Relaxed structures: In0.875Ga0.125As/In0.125Ga0.875Sb on In0.125Ga0.875Sb(001)

Each layer is strained to the substrate's lattice, and an alloy is one quasirandom cell.

Bulk In0.875Ga0.125As, strained in its (001) plane (16 As, 2 Ga and 14 In atoms), relaxed in r2SCAN+rVV10:
32
Lattice="8.713 0 0 0 8.713 0 0 0 11.7701" pbc="T T T"
Ga 4.38 4.372 0.705
In 8.696 4.375 0.709
In 4.375 8.695 0.707
In 8.693 8.692 0.707
As 2.282 4.369 2.089
As 6.436 4.355 2.122
As 6.534 0.003 2.208
As 2.178 8.707 2.174
In 2.198 2.2 3.649
In 2.197 6.517 3.64
In 6.515 6.515 3.649
In 6.515 2.199 3.66
As 8.703 2.188 5.149
As 0.001 6.526 5.116
As 4.354 6.537 5.149
As 4.365 2.177 5.183
In 8.692 4.376 6.639
In 8.691 8.693 6.649
In 4.376 4.376 6.65
In 4.374 8.694 6.659
As 2.185 0 8.125
As 2.175 4.357 8.091
As 6.536 4.456 8.177
As 6.522 8.61 8.21
In 2.199 2.198 9.591
In 6.516 2.195 9.59
In 2.196 6.516 9.592
Ga 6.52 6.512 9.595
As 0.001 2.178 11.034
As 4.455 6.437 11.034
As 8.615 6.532 10.953
As 4.359 2.277 11.117

A superlattice of the two layers (24 As, 23 Ga, 25 In and 24 Sb atoms), relaxed in r2SCAN:
96
Lattice="8.713 0 0 0 8.713 0 0 0 36.1619" pbc="T T T"
In 0.02 4.374 0.702
In 0.024 8.686 0.699
In 4.334 8.688 0.705
Ga 4.332 4.37 0.755
As 6.446 4.354 2.097
As 6.538 0 2.162
As 2.264 4.366 2.157
As 2.177 8.703 2.225
In 6.52 2.193 3.642
In 6.519 6.519 3.633
In 2.193 2.194 3.697
In 2.192 6.518 3.688
As 8.698 6.525 5.131
As 4.382 2.176 5.19
As 8.687 2.185 5.163
As 4.371 6.536 5.157
In 4.384 4.375 6.661
In 8.684 4.374 6.651
In 4.383 8.693 6.667
In 8.684 8.692 6.657
As 2.183 0.001 8.119
As 2.175 4.356 8.096
As 6.537 4.456 8.193
As 6.526 8.612 8.215
In 2.196 2.192 9.596
In 6.521 2.19 9.595
In 2.194 6.521 9.593
Ga 6.523 6.519 9.596
As 8.711 2.172 11.047
As 4.459 6.452 11.023
As 8.612 6.54 10.961
As 4.363 2.264 11.108
Ga 4.388 4.375 12.43
In 8.688 4.377 12.479
In 4.385 8.695 12.492
In 8.685 8.691 12.501
As 2.306 4.375 13.801
As 6.409 4.36 13.875
As 6.531 0.002 14.026
As 2.182 8.708 13.951
In 2.229 2.234 15.375
In 6.484 2.23 15.442
In 2.227 6.491 15.373
In 6.481 6.488 15.443
As 0.018 2.314 16.849
As 0.027 6.407 16.827
As 4.336 2.188 16.998
As 4.32 6.531 16.979
Ga 0.03 4.375 18.247
In 0.03 8.705 18.19
Ga 4.329 4.373 18.296
Ga 4.322 8.703 18.282
Sb 6.548 4.444 19.732
Sb 2.167 4.359 19.837
Sb 6.466 8.629 19.785
Sb 2.24 0.006 19.893
Ga 2.186 2.196 21.381
In 6.529 2.195 21.357
Ga 2.185 6.526 21.375
Ga 6.526 6.523 21.354
Sb 4.36 6.526 22.897
Sb 8.708 6.537 22.886
Sb 0.081 2.178 22.967
Sb 4.276 2.186 22.977
Ga 0.012 4.375 24.441
Ga 4.345 4.374 24.438
Ga 0.011 8.697 24.442
Ga 4.344 8.696 24.442
Sb 6.523 4.357 25.936
Sb 6.535 0.001 25.951
Sb 2.189 4.371 25.955
Sb 2.177 8.7 25.97
Ga 2.189 2.188 27.466
Ga 6.522 2.188 27.467
Ga 2.189 6.527 27.466
Ga 6.521 6.527 27.463
Sb 0.01 6.469 28.936
Sb 0 2.246 28.959
Sb 4.356 2.173 29.012
Sb 4.343 6.538 28.99
Ga 0.019 4.372 30.518
Ga 4.344 4.369 30.51
Ga 4.34 8.697 30.531
In 0.019 8.7 30.597
Sb 6.533 4.431 31.99
Sb 2.189 4.358 32.062
Sb 6.416 8.62 32.13
Sb 2.301 0.001 32.202
Ga 2.234 2.225 33.652
In 6.496 2.216 33.67
Ga 2.222 6.489 33.652
Ga 6.487 6.478 33.654
Sb 0 6.526 35.092
Sb 0.105 2.175 35.179
Sb 4.351 6.413 35.235
Sb 4.267 2.289 35.32
